Relaxed structures from a DFT study of B in place of Ga at the 180° domain wall on (21-30) in wurtzite GaN

They can include metastable forms and reference structures, such as a clean host or a free molecule. Learned potentials proposed many of the starting structures, and made any amorphous part.

The defect with the wall at one place (BGa107N108), relaxed in r2SCAN+rVV10:
216
Lattice="10.3488 0 0 0 8.4054 0 -0.0001 2.9988 28.1843" pbc="T T T"
N 2.779 0.242 0.391
N 7.954 0.241 0.389
Ga 4.756 0.261 0.398
Ga 9.93 0.26 0.399
N 0.19 2.034 0.748
Ga 2.167 2.013 0.748
N 5.365 2.034 0.744
Ga 7.343 2.013 0.745
N 2.772 5.654 1.446
N 7.948 5.654 1.443
Ga 4.753 5.661 1.456
Ga 9.928 5.66 1.46
Ga 2.145 7.443 1.754
Ga 7.32 7.443 1.752
N 0.204 7.454 1.77
N 5.379 7.453 1.765
N 2.786 2.649 2.463
Ga 4.73 2.65 2.454
N 7.961 2.649 2.461
Ga 9.905 2.649 2.46
N 0.199 4.444 2.823
Ga 2.144 4.448 2.807
N 5.374 4.444 2.813
Ga 7.32 4.447 2.803
N 2.779 8.051 3.499
Ga 4.728 8.055 3.503
N 7.955 8.051 3.496
Ga 9.903 8.056 3.509
N 5.367 1.45 3.849
Ga 7.318 1.445 3.85
Ga 2.142 1.446 3.854
N 0.192 1.452 3.859
Ga 4.727 5.047 4.549
N 7.954 5.044 4.546
N 2.777 5.044 4.551
Ga 9.903 5.046 4.564
N 5.366 6.85 4.886
Ga 7.318 6.849 4.884
N 0.192 6.852 4.897
Ga 2.143 6.85 4.888
N 2.777 2.047 5.59
Ga 4.728 2.047 5.584
N 7.953 2.046 5.585
Ga 9.903 2.049 5.598
Ga 2.139 3.849 5.945
N 5.365 3.848 5.936
Ga 7.317 3.848 5.936
N 0.188 3.851 5.965
N 2.776 7.449 6.627
Ga 4.727 7.448 6.623
N 7.952 7.447 6.622
Ga 9.902 7.45 6.636
N 0.188 0.849 6.993
Ga 2.138 0.846 6.979
N 5.364 0.844 6.97
Ga 7.314 0.843 6.972
N 2.77 4.447 7.688
Ga 4.724 4.446 7.673
N 7.953 4.445 7.675
Ga 9.904 4.448 7.715
N 5.363 6.25 8.01
Ga 7.313 6.248 8.008
N 0.187 6.262 8.036
Ga 2.135 6.255 8.016
N 2.774 1.443 8.715
Ga 4.724 1.445 8.703
N 7.947 1.438 8.707
Ga 9.895 1.45 8.731
N 0.181 3.241 9.125
Ga 2.129 3.238 9.074
N 5.358 3.244 9.057
Ga 7.309 3.238 9.052
Ga 4.725 6.848 9.75
N 7.956 6.851 9.743
N 2.779 6.864 9.751
Ga 9.899 6.866 9.78
N 5.366 8.644 10.088
Ga 7.312 8.643 10.101
N 0.188 8.678 10.144
Ga 2.131 8.659 10.115
N 2.763 3.832 10.822
Ga 4.708 3.846 10.797
N 7.96 3.831 10.787
Ga 9.896 3.842 10.894
N 0.178 5.633 11.107
Ga 2.157 5.636 11.092
N 5.352 5.63 11.096
Ga 7.332 5.622 11.085
N 2.749 9.29 11.828
Ga 4.731 9.283 11.793
N 7.952 9.254 11.807
Ga 9.928 9.314 11.88
N 5.347 2.638 12.139
Ga 7.321 2.613 12.133
Ga 2.092 2.645 12.206
N 0.125 2.712 12.409
N 2.232 6.241 12.933
Ga 5.426 6.24 12.94
N 7.418 6.207 12.937
Ga 0.263 6.181 12.96
Ga 2.845 8.005 13.286
N 4.826 8.021 13.269
Ga 8.012 7.983 13.278
N 9.987 7.965 13.289
N 7.372 3.243 13.953
B 0.334 3.254 13.99
N 1.981 3.278 14.045
Ga 5.424 3.254 13.977
N 10.085 4.769 14.237
Ga 8.114 4.965 14.248
Ga 2.812 5.018 14.29
N 4.758 5.023 14.283
Ga 0.293 8.705 14.93
N 2.228 8.658 14.985
Ga 5.463 8.668 14.967
N 7.418 8.678 14.975
N 10.093 2.21 15.111
N 4.765 2.044 15.31
Ga 2.814 2.063 15.316
Ga 8.116 2.075 15.253
Ga 0.291 5.609 15.97
Ga 5.472 5.644 15.996
N 7.433 5.637 15.971
N 2.232 5.657 16.027
N 4.833 7.446 16.348
Ga 8.054 7.443 16.338
N 10.005 7.45 16.303
Ga 2.878 7.45 16.36
Ga 5.47 2.641 17.031
N 7.432 2.638 17.007
Ga 0.293 2.678 16.973
N 2.235 2.654 17.064
N 4.836 4.445 17.388
Ga 8.047 4.446 17.38
Ga 2.882 4.451 17.399
N 9.995 4.457 17.385
Ga 0.291 8.041 18.054
Ga 5.468 8.045 18.082
N 7.418 8.042 18.075
N 2.241 8.051 18.089
Ga 8.053 9.849 18.406
Ga 2.877 9.852 18.433
N 4.832 9.85 18.424
N 10.005 9.858 18.365
Ga 0.291 5.049 19.116
N 2.242 5.049 19.131
Ga 5.465 5.046 19.125
N 7.414 5.045 19.118
N 4.827 6.848 19.473
Ga 8.053 6.847 19.466
Ga 2.877 6.85 19.476
N 10.003 6.854 19.459
Ga 0.287 10.449 20.129
N 7.418 10.446 20.149
N 2.237 10.448 20.166
Ga 5.466 10.448 20.161
Ga 2.875 3.845 20.515
N 4.826 3.844 20.512
Ga 8.052 3.844 20.505
N 10.001 3.845 20.501
Ga 0.288 7.45 21.198
N 2.238 7.448 21.21
Ga 5.463 7.448 21.208
N 7.413 7.446 21.203
Ga 8.05 9.25 21.545
N 10.001 9.256 21.535
Ga 2.874 9.25 21.555
N 4.826 9.251 21.553
Ga 0.286 4.442 22.241
N 2.236 4.444 22.249
Ga 5.461 4.444 22.248
N 7.412 4.443 22.242
Ga 2.873 6.247 22.598
N 4.824 6.247 22.597
Ga 8.049 6.246 22.593
N 9.999 6.248 22.589
Ga 0.283 9.85 23.282
N 2.235 9.848 23.293
Ga 5.459 9.848 23.293
N 7.411 9.847 23.285
Ga 2.874 3.245 23.635
N 4.823 3.247 23.639
Ga 8.049 3.245 23.631
N 9.997 3.248 23.634
Ga 0.285 6.848 24.328
N 2.234 6.843 24.334
Ga 5.459 6.848 24.332
N 7.409 6.842 24.33
Ga 2.873 8.643 24.677
N 4.822 8.648 24.684
Ga 8.048 8.643 24.673
N 9.997 8.65 24.677
Ga 0.283 3.844 25.378
N 2.228 3.849 25.371
Ga 5.458 3.845 25.38
N 7.403 3.849 25.367
Ga 2.872 5.643 25.728
N 4.815 5.644 25.721
Ga 8.047 5.643 25.725
N 9.99 5.644 25.719
N 2.223 9.244 26.417
N 7.399 9.244 26.413
Ga 0.282 9.255 26.426
Ga 5.457 9.255 26.429
Ga 2.848 11.037 26.727
N 4.829 11.043 26.739
Ga 8.024 11.037 26.725
N 10.004 11.044 26.738
Ga 0.259 6.279 27.436
N 2.237 6.258 27.439
Ga 5.434 6.28 27.436
N 7.412 6.259 27.436
Ga 2.845 8.032 27.785
Ga 8.022 8.033 27.783
N 4.822 8.052 27.792
N 9.998 8.052 27.793

The defect with the wall at one place (BGa107N108), relaxed in r2SCAN+rVV10:
216
Lattice="10.3488 0 0 0 8.4054 0 -0.0001 2.9988 28.1843" pbc="T T T"
N 2.779 0.241 0.391
N 7.954 0.241 0.389
Ga 4.756 0.26 0.398
Ga 9.931 0.26 0.399
N 0.19 2.034 0.747
Ga 2.168 2.013 0.747
N 5.366 2.033 0.745
Ga 7.344 2.013 0.746
N 2.773 5.653 1.445
N 7.948 5.654 1.443
Ga 4.754 5.661 1.455
Ga 9.929 5.66 1.459
Ga 2.146 7.442 1.754
Ga 7.321 7.442 1.753
N 0.205 7.454 1.769
N 5.38 7.453 1.766
N 2.787 2.649 2.463
Ga 4.731 2.649 2.455
N 7.962 2.648 2.462
Ga 9.906 2.649 2.46
N 0.2 4.444 2.821
Ga 2.145 4.447 2.806
N 5.375 4.443 2.812
Ga 7.321 4.447 2.803
N 7.956 8.049 3.498
N 2.781 8.05 3.499
Ga 4.73 8.054 3.504
Ga 9.904 8.055 3.509
N 5.369 1.449 3.85
Ga 2.144 1.445 3.853
Ga 7.319 1.444 3.851
N 0.194 1.451 3.859
N 2.779 5.044 4.55
Ga 4.729 5.046 4.548
N 7.956 5.044 4.546
Ga 9.905 5.046 4.562
Ga 2.145 6.85 4.889
N 5.368 6.849 4.888
Ga 7.32 6.848 4.888
N 0.194 6.851 4.897
N 2.779 2.046 5.59
Ga 4.73 2.045 5.586
N 7.955 2.044 5.587
Ga 9.905 2.047 5.598
Ga 2.142 3.848 5.943
N 5.368 3.847 5.935
Ga 7.32 3.847 5.936
N 0.191 3.85 5.962
N 2.779 7.449 6.627
Ga 4.73 7.447 6.625
N 7.954 7.446 6.627
Ga 9.904 7.45 6.636
N 0.191 0.848 6.993
Ga 2.141 0.845 6.979
N 5.366 0.844 6.974
Ga 7.317 0.843 6.974
N 2.774 4.446 7.684
Ga 4.727 4.444 7.67
N 7.957 4.444 7.673
Ga 9.906 4.447 7.71
N 5.368 6.245 8.013
Ga 7.319 6.245 8.018
N 0.191 6.26 8.034
Ga 2.141 6.253 8.019
N 2.778 1.445 8.715
Ga 4.73 1.441 8.711
N 7.95 1.44 8.712
Ga 9.901 1.447 8.734
N 0.186 3.242 9.119
Ga 2.135 3.242 9.072
N 5.363 3.245 9.055
Ga 7.314 3.244 9.055
Ga 4.734 6.845 9.748
N 7.953 6.84 9.756
N 2.782 6.856 9.751
Ga 9.902 6.867 9.772
N 5.364 8.644 10.097
Ga 7.314 8.639 10.094
N 0.187 8.681 10.149
Ga 2.135 8.657 10.105
N 2.767 3.836 10.817
Ga 4.716 3.835 10.794
N 7.961 3.838 10.788
Ga 9.903 3.829 10.885
N 0.206 5.634 11.119
Ga 2.14 5.642 11.125
N 5.376 5.632 11.133
Ga 7.324 5.631 11.15
Ga 4.718 9.248 11.837
N 7.965 9.235 11.827
N 2.772 9.275 11.845
Ga 9.901 9.287 11.915
N 5.345 2.622 12.13
Ga 7.322 2.613 12.121
Ga 2.091 2.648 12.192
N 0.121 2.705 12.4
N 2.764 6.26 12.832
Ga 4.735 6.266 12.839
N 8.001 6.231 12.859
Ga 9.979 6.198 12.853
N 0.19 7.999 13.194
Ga 2.163 8.028 13.18
N 5.377 8.029 13.181
Ga 7.36 8.002 13.182
N 7.364 3.231 13.945
B 0.332 3.263 13.982
N 1.973 3.272 14.034
Ga 5.418 3.255 13.963
N 10.093 4.754 14.243
Ga 8.088 4.933 14.298
Ga 2.775 5 14.313
N 4.757 5 14.31
Ga 0.266 8.727 14.984
N 2.241 8.669 15.009
Ga 5.439 8.678 15.011
N 7.436 8.684 14.999
N 10.084 2.217 15.114
Ga 2.816 2.061 15.311
N 4.761 2.05 15.307
Ga 8.113 2.067 15.251
Ga 0.283 5.606 15.949
Ga 5.464 5.641 15.986
N 7.42 5.639 15.979
N 2.218 5.665 16.026
Ga 8.049 7.444 16.331
N 9.994 7.441 16.3
N 4.824 7.438 16.351
Ga 2.874 7.454 16.35
Ga 5.466 2.648 17.031
N 7.427 2.643 17.006
Ga 0.29 2.686 16.975
N 2.231 2.66 17.06
N 4.831 4.449 17.39
Ga 8.043 4.445 17.388
Ga 2.878 4.454 17.399
N 9.989 4.464 17.383
Ga 0.289 8.04 18.054
Ga 5.465 8.045 18.086
N 7.414 8.04 18.075
N 2.237 8.051 18.087
Ga 8.048 9.849 18.402
Ga 2.872 9.854 18.427
N 4.828 9.851 18.42
N 10.002 9.858 18.36
Ga 5.461 5.047 19.126
N 7.409 5.047 19.121
Ga 0.288 5.052 19.113
N 2.237 5.052 19.13
N 4.823 6.849 19.474
Ga 8.049 6.849 19.467
Ga 2.873 6.853 19.475
N 9.999 6.856 19.458
Ga 0.283 10.45 20.127
N 7.415 10.446 20.147
N 2.234 10.449 20.163
Ga 5.463 10.449 20.159
Ga 2.872 3.845 20.512
N 4.823 3.844 20.512
Ga 8.049 3.844 20.505
N 9.998 3.845 20.498
N 2.235 7.449 21.21
Ga 5.46 7.449 21.209
N 7.41 7.447 21.204
Ga 0.285 7.451 21.198
Ga 8.047 9.251 21.544
N 9.998 9.257 21.533
Ga 2.871 9.252 21.553
N 4.823 9.252 21.552
Ga 0.284 4.443 22.239
N 2.234 4.445 22.248
Ga 5.459 4.444 22.248
N 7.41 4.443 22.242
Ga 2.871 6.247 22.597
N 4.822 6.247 22.597
Ga 8.046 6.246 22.593
N 9.997 6.248 22.588
N 2.233 9.849 23.291
Ga 5.457 9.849 23.292
N 7.409 9.848 23.285
Ga 0.281 9.85 23.281
Ga 2.872 3.246 23.634
N 4.821 3.247 23.639
Ga 8.047 3.245 23.631
N 9.995 3.248 23.633
Ga 0.283 6.848 24.327
N 2.233 6.843 24.333
Ga 5.458 6.848 24.332
N 7.408 6.842 24.33
Ga 2.871 8.644 24.676
N 4.821 8.649 24.683
Ga 8.047 8.644 24.672
N 9.996 8.65 24.676
Ga 0.282 3.845 25.377
N 2.227 3.849 25.37
Ga 5.456 3.845 25.38
N 7.402 3.849 25.368
Ga 2.871 5.644 25.727
N 4.815 5.644 25.721
Ga 8.046 5.644 25.725
N 9.989 5.644 25.719
N 2.222 9.245 26.416
N 7.398 9.244 26.413
Ga 0.281 9.255 26.425
Ga 5.456 9.255 26.428
Ga 2.847 11.037 26.727
N 4.829 11.043 26.739
Ga 8.023 11.037 26.725
N 10.003 11.044 26.738
Ga 0.259 6.279 27.436
N 2.236 6.259 27.439
Ga 5.434 6.28 27.436
N 7.412 6.259 27.437
Ga 2.845 8.032 27.784
Ga 8.022 8.033 27.782
N 4.822 8.051 27.791
N 9.998 8.052 27.792

The defect with the wall at one place (BGa107N108), relaxed in r2SCAN+rVV10:
216
Lattice="10.3488 0 0 0 8.4054 0 -0.0001 2.9988 28.1843" pbc="T T T"
N 2.779 0.241 0.393
N 7.954 0.242 0.392
Ga 4.756 0.26 0.401
Ga 9.931 0.26 0.402
N 0.191 2.034 0.748
Ga 2.168 2.013 0.749
N 5.366 2.033 0.746
Ga 7.344 2.014 0.747
N 2.773 5.653 1.448
N 7.949 5.654 1.445
Ga 4.754 5.66 1.459
Ga 9.929 5.66 1.461
Ga 2.146 7.442 1.756
Ga 7.321 7.442 1.755
N 0.205 7.453 1.771
N 5.38 7.453 1.768
N 2.788 2.648 2.464
Ga 4.732 2.648 2.457
N 7.963 2.649 2.462
Ga 9.906 2.649 2.461
N 0.201 4.443 2.822
Ga 2.146 4.446 2.808
N 5.376 4.443 2.815
Ga 7.322 4.447 2.805
N 2.782 8.049 3.502
N 7.957 8.05 3.499
Ga 4.731 8.053 3.507
Ga 9.906 8.054 3.512
Ga 2.146 1.444 3.855
N 5.37 1.449 3.852
Ga 7.321 1.444 3.852
N 0.195 1.45 3.859
N 7.958 5.044 4.547
N 2.781 5.042 4.552
Ga 4.731 5.045 4.553
Ga 9.907 5.045 4.563
N 0.195 6.85 4.899
Ga 2.147 6.847 4.892
N 5.37 6.848 4.891
Ga 7.322 6.848 4.889
N 2.782 2.044 5.59
Ga 4.732 2.045 5.588
N 7.957 2.045 5.587
Ga 9.907 2.047 5.598
Ga 2.145 3.846 5.946
N 5.37 3.846 5.941
Ga 7.321 3.848 5.938
N 0.194 3.849 5.962
N 2.782 7.444 6.631
Ga 4.732 7.446 6.629
N 7.957 7.447 6.626
Ga 9.907 7.448 6.638
N 0.194 0.847 6.991
Ga 2.144 0.842 6.979
N 5.37 0.843 6.975
Ga 7.32 0.844 6.974
N 2.778 4.441 7.686
Ga 4.73 4.444 7.678
N 7.958 4.446 7.674
Ga 9.909 4.446 7.71
Ga 2.143 6.248 8.024
N 5.37 6.247 8.019
Ga 7.321 6.249 8.017
N 0.193 6.257 8.038
N 2.782 1.438 8.713
Ga 4.731 1.439 8.711
N 7.955 1.444 8.707
Ga 9.905 1.445 8.732
N 0.193 3.239 9.116
Ga 2.144 3.235 9.078
N 5.366 3.24 9.065
Ga 7.319 3.245 9.058
N 2.782 6.846 9.761
Ga 4.733 6.845 9.757
N 7.958 6.853 9.752
Ga 9.91 6.861 9.781
N 5.367 8.649 10.102
N 0.193 8.679 10.145
Ga 2.142 8.652 10.106
Ga 7.318 8.654 10.094
N 2.767 3.81 10.825
Ga 4.73 3.826 10.806
N 7.964 3.849 10.779
Ga 9.906 3.834 10.871
N 0.206 5.635 11.139
Ga 2.15 5.625 11.133
N 5.364 5.633 11.136
Ga 7.314 5.641 11.125
N 2.775 9.262 11.841
Ga 4.734 9.252 11.844
N 7.97 9.257 11.822
Ga 9.906 9.267 11.907
Ga 2.078 2.637 12.246
N 5.43 2.63 12.185
Ga 7.38 2.655 12.184
N 0.103 2.709 12.435
N 7.981 6.251 12.848
N 2.786 6.204 12.882
Ga 4.738 6.226 12.886
Ga 9.913 6.168 12.889
N 0.195 7.972 13.187
Ga 2.175 8.002 13.171
N 5.362 8.02 13.181
Ga 7.347 8.031 13.16
N 8.219 3.312 13.817
N 2.831 3.242 13.884
Ga 4.777 3.269 13.875
B 9.862 3.281 13.867
N 0.101 4.765 14.177
Ga 2.106 4.949 14.199
N 5.442 5.015 14.213
Ga 7.422 5.019 14.209
Ga 0.265 8.736 14.963
N 2.24 8.652 14.998
Ga 5.453 8.662 15.012
N 7.434 8.689 14.986
N 10.063 2.193 15.141
Ga 8.096 2.055 15.299
Ga 2.872 1.999 15.356
N 4.844 2.019 15.356
Ga 0.209 5.622 15.993
N 2.19 5.644 16.009
Ga 5.466 5.654 16.047
N 7.442 5.671 16.042
Ga 2.858 7.421 16.331
Ga 8.055 7.466 16.338
N 9.993 7.467 16.305
N 4.808 7.434 16.355
Ga 5.477 2.65 17.047
Ga 0.289 2.684 16.957
N 2.229 2.652 17.048
N 7.424 2.662 17.018
N 4.813 4.443 17.394
Ga 2.862 4.452 17.374
Ga 8.048 4.456 17.399
N 9.985 4.452 17.398
N 2.238 8.044 18.076
Ga 0.292 8.05 18.059
Ga 5.457 8.051 18.09
N 7.408 8.058 18.08
Ga 2.87 9.848 18.428
N 4.824 9.854 18.433
Ga 8.052 9.858 18.414
N 10.003 9.866 18.363
N 2.236 5.047 19.121
Ga 5.454 5.048 19.133
Ga 0.289 5.054 19.122
N 7.402 5.051 19.131
Ga 2.869 6.85 19.469
N 4.82 6.851 19.476
Ga 8.043 6.856 19.467
N 9.995 6.859 19.456
Ga 0.281 10.454 20.129
N 2.231 10.448 20.161
Ga 5.46 10.45 20.168
N 7.413 10.454 20.154
Ga 2.869 3.846 20.509
N 4.819 3.846 20.517
N 9.996 3.849 20.504
Ga 8.045 3.851 20.513
N 2.232 7.448 21.206
Ga 0.282 7.453 21.198
Ga 5.457 7.45 21.211
N 7.408 7.451 21.206
Ga 8.045 9.254 21.548
N 9.996 9.259 21.535
Ga 2.868 9.251 21.553
N 4.82 9.252 21.558
Ga 0.282 4.445 22.244
N 2.232 4.445 22.246
N 7.407 4.447 22.249
Ga 5.456 4.446 22.252
Ga 2.868 6.248 22.596
N 4.819 6.249 22.599
Ga 8.044 6.25 22.595
N 9.994 6.25 22.59
N 2.231 9.849 23.291
Ga 5.455 9.85 23.297
N 7.407 9.85 23.289
Ga 0.279 9.851 23.283
Ga 2.87 3.246 23.634
N 4.819 3.248 23.641
Ga 8.045 3.247 23.635
N 9.994 3.249 23.636
Ga 0.281 6.849 24.328
N 2.231 6.844 24.333
Ga 5.456 6.849 24.334
N 7.406 6.845 24.332
Ga 2.87 8.645 24.678
N 4.819 8.649 24.686
Ga 8.045 8.645 24.676
N 9.994 8.651 24.678
Ga 0.281 3.845 25.379
N 2.225 3.849 25.371
Ga 5.455 3.846 25.383
N 7.4 3.85 25.372
Ga 2.869 5.644 25.728
N 4.813 5.644 25.723
Ga 8.044 5.645 25.728
N 9.988 5.645 25.72
N 2.221 9.245 26.417
N 7.397 9.245 26.416
Ga 0.28 9.256 26.427
Ga 5.455 9.256 26.431
Ga 2.846 11.037 26.729
N 4.827 11.044 26.741
Ga 8.022 11.038 26.728
N 10.003 11.044 26.74
Ga 0.258 6.279 27.438
N 2.236 6.259 27.44
Ga 5.433 6.28 27.439
N 7.411 6.26 27.439
Ga 2.845 8.033 27.786
Ga 8.021 8.033 27.785
N 4.822 8.051 27.794
N 9.997 8.052 27.794

The defect with the wall at one place (BGa107N108), relaxed in r2SCAN+rVV10:
216
Lattice="10.3488 0 0 0 8.4054 0 -0.0001 2.9988 28.1843" pbc="T T T"
N 2.779 0.242 0.391
N 7.954 0.242 0.393
Ga 4.755 0.259 0.399
Ga 9.93 0.26 0.402
N 0.191 2.033 0.749
Ga 2.168 2.014 0.748
N 5.366 2.032 0.746
Ga 7.343 2.014 0.749
N 2.774 5.654 1.446
N 7.95 5.655 1.448
Ga 4.755 5.66 1.457
Ga 9.93 5.66 1.461
Ga 2.148 7.443 1.755
Ga 7.323 7.443 1.756
N 0.207 7.453 1.77
N 5.381 7.452 1.766
N 2.79 2.649 2.463
Ga 4.734 2.649 2.457
N 7.965 2.649 2.463
Ga 9.909 2.649 2.462
N 0.204 4.444 2.822
Ga 2.149 4.447 2.807
N 5.379 4.443 2.814
Ga 7.324 4.447 2.807
N 2.786 8.05 3.499
Ga 4.735 8.054 3.505
N 7.961 8.05 3.5
Ga 9.909 8.055 3.511
Ga 2.15 1.445 3.853
N 5.375 1.449 3.851
Ga 7.325 1.445 3.854
N 0.2 1.451 3.859
N 2.787 5.043 4.549
N 7.963 5.044 4.549
Ga 4.736 5.046 4.551
Ga 9.911 5.046 4.563
Ga 2.153 6.849 4.89
N 5.376 6.849 4.888
Ga 7.328 6.849 4.89
N 0.201 6.851 4.897
N 2.788 2.046 5.588
Ga 4.739 2.046 5.587
N 7.964 2.046 5.588
Ga 9.914 2.047 5.598
Ga 2.151 3.847 5.943
N 5.377 3.848 5.939
Ga 7.329 3.848 5.942
N 0.201 3.85 5.961
N 2.79 7.447 6.627
Ga 4.74 7.448 6.626
N 7.965 7.448 6.627
Ga 9.914 7.45 6.637
N 0.202 0.848 6.991
Ga 2.153 0.844 6.978
N 5.378 0.844 6.974
Ga 7.328 0.845 6.977
N 2.788 4.445 7.681
Ga 4.74 4.446 7.676
N 7.968 4.445 7.679
Ga 9.918 4.447 7.709
N 5.38 6.249 8.014
Ga 7.331 6.249 8.018
N 0.203 6.258 8.035
Ga 2.153 6.25 8.019
N 2.793 1.442 8.71
Ga 4.743 1.443 8.709
N 7.966 1.444 8.712
Ga 9.915 1.448 8.731
N 0.204 3.242 9.116
Ga 2.155 3.241 9.072
N 5.378 3.244 9.062
Ga 7.331 3.245 9.068
Ga 4.744 6.848 9.75
N 2.794 6.851 9.752
N 7.968 6.851 9.753
Ga 9.919 6.861 9.776
N 5.379 8.649 10.098
N 0.205 8.676 10.141
Ga 2.156 8.655 10.105
Ga 7.331 8.653 10.103
N 2.787 3.825 10.814
Ga 4.752 3.83 10.807
N 7.976 3.847 10.798
Ga 9.92 3.837 10.872
N 0.218 5.643 11.137
Ga 2.163 5.64 11.128
N 5.378 5.641 11.129
Ga 7.328 5.645 11.132
N 7.977 9.24 11.835
N 2.784 9.261 11.837
Ga 4.748 9.259 11.831
Ga 9.919 9.266 11.894
Ga 2.105 2.645 12.212
N 5.439 2.638 12.182
Ga 7.403 2.646 12.204
N 0.124 2.707 12.417
N 2.797 6.227 12.872
Ga 4.753 6.224 12.877
N 7.986 6.25 12.859
Ga 9.922 6.167 12.886
N 0.221 7.982 13.219
Ga 2.16 8.026 13.212
N 5.378 8.031 13.203
Ga 7.324 8.035 13.213
N 2.852 3.239 13.892
Ga 4.773 3.246 13.902
N 8.26 3.247 13.902
B 9.921 3.244 13.905
N 0.118 4.765 14.168
Ga 2.125 4.974 14.177
N 5.448 5.009 14.196
Ga 7.445 4.997 14.211
N 2.774 8.69 14.91
Ga 4.766 8.697 14.908
N 7.968 8.677 14.903
Ga 9.932 8.748 14.866
N 0.12 2.22 15.058
N 5.445 2.046 15.234
Ga 2.123 2.055 15.199
Ga 7.437 2.067 15.236
Ga 0.212 5.616 15.985
N 2.187 5.64 15.996
Ga 5.457 5.657 16.025
N 7.43 5.655 16.042
N 10.017 7.44 16.331
Ga 2.827 7.404 16.365
N 4.808 7.418 16.371
Ga 8.039 7.429 16.38
N 2.188 2.646 17.045
Ga 0.207 2.687 17.007
Ga 5.452 2.658 17.075
N 7.426 2.668 17.087
Ga 2.843 4.433 17.357
N 4.792 4.444 17.38
Ga 8.035 4.454 17.41
N 9.966 4.465 17.402
Ga 0.281 8.043 18.061
N 2.22 8.046 18.081
Ga 5.445 8.049 18.076
N 7.392 8.056 18.088
N 4.798 9.848 18.421
Ga 8.039 9.85 18.431
N 9.982 9.849 18.384
Ga 2.847 9.852 18.402
N 2.226 5.045 19.11
Ga 0.28 5.056 19.127
Ga 5.438 5.05 19.125
N 7.386 5.055 19.139
Ga 2.861 6.846 19.47
N 4.809 6.852 19.473
Ga 8.031 6.852 19.479
N 9.983 6.857 19.465
Ga 0.274 10.451 20.14
N 2.221 10.445 20.151
Ga 5.444 10.447 20.163
N 7.396 10.448 20.168
Ga 2.856 3.843 20.502
N 4.807 3.844 20.51
Ga 8.03 3.847 20.515
N 9.983 3.846 20.504
N 2.222 7.446 21.204
Ga 5.446 7.448 21.209
Ga 0.272 7.451 21.203
N 7.397 7.451 21.213
Ga 2.857 9.25 21.547
N 9.986 9.257 21.541
N 4.808 9.251 21.555
Ga 8.034 9.253 21.557
Ga 0.272 4.443 22.244
N 2.222 4.443 22.241
Ga 5.446 4.444 22.248
N 7.397 4.445 22.252
Ga 2.859 6.246 22.594
N 4.81 6.247 22.598
Ga 8.035 6.247 22.599
N 9.986 6.248 22.593
N 2.224 9.847 23.288
Ga 5.446 9.849 23.294
N 7.398 9.849 23.296
Ga 0.272 9.85 23.287
Ga 2.862 3.245 23.631
N 4.811 3.247 23.639
Ga 8.037 3.246 23.637
N 9.986 3.248 23.637
Ga 0.275 6.848 24.33
N 2.225 6.842 24.332
Ga 5.449 6.848 24.333
N 7.399 6.844 24.335
Ga 2.864 8.644 24.675
N 4.812 8.648 24.685
Ga 8.039 8.644 24.679
N 9.988 8.649 24.681
Ga 0.276 3.845 25.38
N 2.221 3.849 25.369
Ga 5.45 3.845 25.381
N 7.395 3.849 25.374
Ga 2.865 5.644 25.727
N 4.809 5.643 25.723
Ga 8.04 5.644 25.73
N 9.983 5.644 25.722
N 2.218 9.244 26.416
N 7.393 9.245 26.42
Ga 0.277 9.255 26.428
Ga 5.451 9.255 26.43
Ga 2.843 11.037 26.727
N 4.824 11.043 26.739
Ga 8.018 11.037 26.73
N 9.999 11.043 26.74
Ga 0.256 6.279 27.438
N 2.233 6.259 27.439
Ga 5.431 6.279 27.438
N 7.408 6.26 27.441
Ga 2.843 8.033 27.785
Ga 8.019 8.033 27.787
N 4.819 8.05 27.793
N 9.996 8.051 27.795
